Relaxed surfaces of Sc7Ta8N16 (R-3m)

Miller indices refer to the conventional cell with roughly a = 3.1 Å, c = 122.2 Å. A slab's termination, or an adsorbate's site, needn't be the most stable one. Unless it was free, the lattice is the bulk crystal's, which may come from another functional.

A (0001) slab (16 N, 7 Sc and 8 Ta atoms), relaxed in r2SCAN:
31
Lattice="3.0584 0 0 -1.5292 2.6486 0 0 0 54.3847" pbc="T T F"
N 0 0 7.559
Ta 0 1.766 8.536
N 0 0 10.024
Sc 1.529 0.883 11.299
N 0 1.766 12.623
Ta 0 0 13.953
N 0 1.766 15.287
Sc 1.529 0.883 16.596
N 0 0 17.916
Ta 0 1.766 19.248
N 0 0 20.582
Sc 1.529 0.883 21.894
N 0 1.766 23.211
Ta 0 0 24.544
N 0 1.766 25.878
Sc 1.529 0.883 27.192
N 0 0 28.507
Ta 0 1.766 29.84
N 0 0 31.173
Sc 1.529 0.883 32.491
N 0 1.766 33.802
Ta 0 0 35.136
N 0 1.766 36.469
Sc 1.529 0.883 37.789
N 0 0 39.097
Ta 0 1.766 40.432
N 0 0 41.762
Sc 1.529 0.883 43.086
N 0 1.766 44.361
Ta 0 0 45.848
N 0 1.766 46.825
